Relaxed structures: Ge3S2Te4

Hydrostatic pressure was applied to Ge3S2Te4. The atoms and the lattice relaxed at each pressure.

Ge3S2Te4 (P3m1), relaxed in vdW-DF3-opt2 (Quantum ESPRESSO):
{"group": "P3m1", "cell": {"a": 3.589, "c": 19.892}, "sites": [["Ge", "1b", "1/3", "2/3", 0.3094], ["Ge", "1b", "1/3", "2/3", 0.6743], ["Ge", "1b", "1/3", "2/3", 0.9993], ["S", "1a", 0, 0, 0.0674], ["S", "1a", 0, 0, 0.7416], ["Te", "1a", 0, 0, 0.4089], ["Te", "1c", "2/3", "1/3", 0.2126], ["Te", "1c", "2/3", "1/3", 0.5591], ["Te", "1c", "2/3", "1/3", 0.89]]}

Ge3S2Te4 (P3m1), relaxed in LDA (SIESTA):
{"group": "P3m1", "cell": {"a": 3.592, "c": 19.113}, "sites": [["Ge", "1b", "1/3", "2/3", 0.3074], ["Ge", "1b", "1/3", "2/3", 0.6755], ["Ge", "1b", "1/3", "2/3", 0.9972], ["S", "1a", 0, 0, 0.0686], ["S", "1a", 0, 0, 0.746], ["Te", "1a", 0, 0, 0.4096], ["Te", "1c", "2/3", "1/3", 0.2081], ["Te", "1c", "2/3", "1/3", 0.5617], ["Te", "1c", "2/3", "1/3", 0.8885]]}

Ge3S2Te4 (P3m1), at 1 GPa, relaxed in r2SCAN+rVV10 (VASP):
{"group": "P3m1", "cell": {"a": 3.647, "c": 19.154}, "sites": [["Ge", "1b", "1/3", "2/3", 0.3082], ["Ge", "1b", "1/3", "2/3", 0.6699], ["Ge", "1b", "1/3", "2/3", 0.994], ["S", "1a", 0, 0, 0.0634], ["S", "1a", 0, 0, 0.7386], ["Te", "1a", 0, 0, 0.4031], ["Te", "1c", "2/3", "1/3", 0.2154], ["Te", "1c", "2/3", "1/3", 0.5724], ["Te", "1c", "2/3", "1/3", 0.8975]]}

Ge3S2Te4 (P3m1), at 1 GPa, relaxed in rev-vdW-DF2 (Quantum ESPRESSO):
{"group": "P3m1", "cell": {"a": 3.574, "c": 19.679}, "sites": [["Ge", "1b", "1/3", "2/3", 0.3093], ["Ge", "1b", "1/3", "2/3", 0.6747], ["Ge", "1b", "1/3", "2/3", 0.9988], ["S", "1a", 0, 0, 0.0678], ["S", "1a", 0, 0, 0.7429], ["Te", "1a", 0, 0, 0.4098], ["Te", "1c", "2/3", "1/3", 0.2112], ["Te", "1c", "2/3", "1/3", 0.5594], ["Te", "1c", "2/3", "1/3", 0.889]]}

Ge3S2Te4 (P3m1), at 1 GPa, relaxed in vdW-DF3-opt2 (Quantum ESPRESSO):
{"group": "P3m1", "cell": {"a": 3.57, "c": 19.617}, "sites": [["Ge", "1b", "1/3", "2/3", 0.3091], ["Ge", "1b", "1/3", "2/3", 0.6747], ["Ge", "1b", "1/3", "2/3", 0.9988], ["S", "1a", 0, 0, 0.0681], ["S", "1a", 0, 0, 0.7432], ["Te", "1a", 0, 0, 0.41], ["Te", "1c", "2/3", "1/3", 0.2108], ["Te", "1c", "2/3", "1/3", 0.5593], ["Te", "1c", "2/3", "1/3", 0.8887]]}

Ge3S2Te4 (P3m1), at 1 GPa, relaxed in LDA (SIESTA):
{"group": "P3m1", "cell": {"a": 3.575, "c": 18.927}, "sites": [["Ge", "1b", "1/3", "2/3", 0.3072], ["Ge", "1b", "1/3", "2/3", 0.6756], ["Ge", "1b", "1/3", "2/3", 0.9969], ["S", "1a", 0, 0, 0.0692], ["S", "1a", 0, 0, 0.747], ["Te", "1a", 0, 0, 0.4104], ["Te", "1c", "2/3", "1/3", 0.207], ["Te", "1c", "2/3", "1/3", 0.5617], ["Te", "1c", "2/3", "1/3", 0.8876]]}

Ge3S2Te4 (P3m1), at 2 GPa, relaxed in r2SCAN+rVV10 (VASP):
{"group": "P3m1", "cell": {"a": 3.628, "c": 18.863}, "sites": [["Ge", "1b", "1/3", "2/3", 0.3083], ["Ge", "1b", "1/3", "2/3", 0.6703], ["Ge", "1b", "1/3", "2/3", 0.9938], ["S", "1a", 0, 0, 0.0645], ["S", "1a", 0, 0, 0.7402], ["Te", "1a", 0, 0, 0.4052], ["Te", "1c", "2/3", "1/3", 0.2139], ["Te", "1c", "2/3", "1/3", 0.5708], ["Te", "1c", "2/3", "1/3", 0.8956]]}

Ge3S2Te4 (P3m1), at 2 GPa, relaxed in rev-vdW-DF2 (Quantum ESPRESSO):
{"group": "P3m1", "cell": {"a": 3.556, "c": 19.458}, "sites": [["Ge", "1b", "1/3", "2/3", 0.3091], ["Ge", "1b", "1/3", "2/3", 0.6748], ["Ge", "1b", "1/3", "2/3", 0.9984], ["S", "1a", 0, 0, 0.0685], ["S", "1a", 0, 0, 0.744], ["Te", "1a", 0, 0, 0.4107], ["Te", "1c", "2/3", "1/3", 0.2098], ["Te", "1c", "2/3", "1/3", 0.5592], ["Te", "1c", "2/3", "1/3", 0.8881]]}

Ge3S2Te4 (P3m1), at 2 GPa, relaxed in vdW-DF3-opt2 (Quantum ESPRESSO):
{"group": "P3m1", "cell": {"a": 3.552, "c": 19.403}, "sites": [["Ge", "1b", "1/3", "2/3", 0.309], ["Ge", "1b", "1/3", "2/3", 0.675], ["Ge", "1b", "1/3", "2/3", 0.9983], ["S", "1a", 0, 0, 0.0686], ["S", "1a", 0, 0, 0.7445], ["Te", "1a", 0, 0, 0.4109], ["Te", "1c", "2/3", "1/3", 0.2095], ["Te", "1c", "2/3", "1/3", 0.5592], ["Te", "1c", "2/3", "1/3", 0.8878]]}

Ge3S2Te4 (P3m1), at 2 GPa, relaxed in LDA (SIESTA):
{"group": "P3m1", "cell": {"a": 3.559, "c": 18.782}, "sites": [["Ge", "1b", "1/3", "2/3", 0.3073], ["Ge", "1b", "1/3", "2/3", 0.6756], ["Ge", "1b", "1/3", "2/3", 0.9965], ["S", "1a", 0, 0, 0.0695], ["S", "1a", 0, 0, 0.7477], ["Te", "1a", 0, 0, 0.4113], ["Te", "1c", "2/3", "1/3", 0.2063], ["Te", "1c", "2/3", "1/3", 0.5617], ["Te", "1c", "2/3", "1/3", 0.8868]]}

Ge3S2Te4 (P3m1), at 3 GPa, relaxed in r2SCAN+rVV10 (VASP):
{"group": "P3m1", "cell": {"a": 3.612, "c": 18.629}, "sites": [["Ge", "1b", "1/3", "2/3", 0.3082], ["Ge", "1b", "1/3", "2/3", 0.6706], ["Ge", "1b", "1/3", "2/3", 0.9938], ["S", "1a", 0, 0, 0.0655], ["S", "1a", 0, 0, 0.7415], ["Te", "1a", 0, 0, 0.4066], ["Te", "1c", "2/3", "1/3", 0.2126], ["Te", "1c", "2/3", "1/3", 0.5696], ["Te", "1c", "2/3", "1/3", 0.8942]]}

Ge3S2Te4 (P3m1), at 3 GPa, relaxed in rev-vdW-DF2 (Quantum ESPRESSO):
{"group": "P3m1", "cell": {"a": 3.541, "c": 19.265}, "sites": [["Ge", "1b", "1/3", "2/3", 0.309], ["Ge", "1b", "1/3", "2/3", 0.6749], ["Ge", "1b", "1/3", "2/3", 0.9981], ["S", "1a", 0, 0, 0.069], ["S", "1a", 0, 0, 0.745], ["Te", "1a", 0, 0, 0.4116], ["Te", "1c", "2/3", "1/3", 0.2088], ["Te", "1c", "2/3", "1/3", 0.5591], ["Te", "1c", "2/3", "1/3", 0.8874]]}

Ge3S2Te4 (P3m1), at 3 GPa, relaxed in vdW-DF3-opt2 (Quantum ESPRESSO):
{"group": "P3m1", "cell": {"a": 3.535, "c": 19.241}, "sites": [["Ge", "1b", "1/3", "2/3", 0.309], ["Ge", "1b", "1/3", "2/3", 0.6751], ["Ge", "1b", "1/3", "2/3", 0.998], ["S", "1a", 0, 0, 0.0691], ["S", "1a", 0, 0, 0.7453], ["Te", "1a", 0, 0, 0.4116], ["Te", "1c", "2/3", "1/3", 0.2084], ["Te", "1c", "2/3", "1/3", 0.559], ["Te", "1c", "2/3", "1/3", 0.8871]]}

Ge3S2Te4 (P3m1), at 3 GPa, relaxed in LDA (SIESTA):
{"group": "P3m1", "cell": {"a": 3.543, "c": 18.653}, "sites": [["Ge", "1b", "1/3", "2/3", 0.3072], ["Ge", "1b", "1/3", "2/3", 0.6756], ["Ge", "1b", "1/3", "2/3", 0.9962], ["S", "1a", 0, 0, 0.0699], ["S", "1a", 0, 0, 0.7484], ["Te", "1a", 0, 0, 0.4118], ["Te", "1c", "2/3", "1/3", 0.2055], ["Te", "1c", "2/3", "1/3", 0.5616], ["Te", "1c", "2/3", "1/3", 0.8863]]}

Ge3S2Te4 (P3m1), at 4 GPa, relaxed in r2SCAN+rVV10 (VASP):
{"group": "P3m1", "cell": {"a": 3.596, "c": 18.451}, "sites": [["Ge", "1b", "1/3", "2/3", 0.3084], ["Ge", "1b", "1/3", "2/3", 0.6708], ["Ge", "1b", "1/3", "2/3", 0.9937], ["S", "1a", 0, 0, 0.0662], ["S", "1a", 0, 0, 0.7424], ["Te", "1a", 0, 0, 0.408], ["Te", "1c", "2/3", "1/3", 0.2118], ["Te", "1c", "2/3", "1/3", 0.5684], ["Te", "1c", "2/3", "1/3", 0.893]]}

Ge3S2Te4 (P3m1), at 4 GPa, relaxed in rev-vdW-DF2 (Quantum ESPRESSO):
{"group": "P3m1", "cell": {"a": 3.524, "c": 19.106}, "sites": [["Ge", "1b", "1/3", "2/3", 0.309], ["Ge", "1b", "1/3", "2/3", 0.6749], ["Ge", "1b", "1/3", "2/3", 0.9977], ["S", "1a", 0, 0, 0.0694], ["S", "1a", 0, 0, 0.7458], ["Te", "1a", 0, 0, 0.4124], ["Te", "1c", "2/3", "1/3", 0.2079], ["Te", "1c", "2/3", "1/3", 0.559], ["Te", "1c", "2/3", "1/3", 0.8866]]}

Ge3S2Te4 (P3m1), at 4 GPa, relaxed in vdW-DF3-opt2 (Quantum ESPRESSO):
{"group": "P3m1", "cell": {"a": 3.52, "c": 19.069}, "sites": [["Ge", "1b", "1/3", "2/3", 0.309], ["Ge", "1b", "1/3", "2/3", 0.675], ["Ge", "1b", "1/3", "2/3", 0.9976], ["S", "1a", 0, 0, 0.0695], ["S", "1a", 0, 0, 0.7461], ["Te", "1a", 0, 0, 0.4125], ["Te", "1c", "2/3", "1/3", 0.2076], ["Te", "1c", "2/3", "1/3", 0.559], ["Te", "1c", "2/3", "1/3", 0.8863]]}

Ge3S2Te4 (P3m1), at 4 GPa, relaxed in LDA (SIESTA):
{"group": "P3m1", "cell": {"a": 3.528, "c": 18.552}, "sites": [["Ge", "1b", "1/3", "2/3", 0.3073], ["Ge", "1b", "1/3", "2/3", 0.6756], ["Ge", "1b", "1/3", "2/3", 0.996], ["S", "1a", 0, 0, 0.0703], ["S", "1a", 0, 0, 0.7489], ["Te", "1a", 0, 0, 0.4124], ["Te", "1c", "2/3", "1/3", 0.205], ["Te", "1c", "2/3", "1/3", 0.5615], ["Te", "1c", "2/3", "1/3", 0.8857]]}
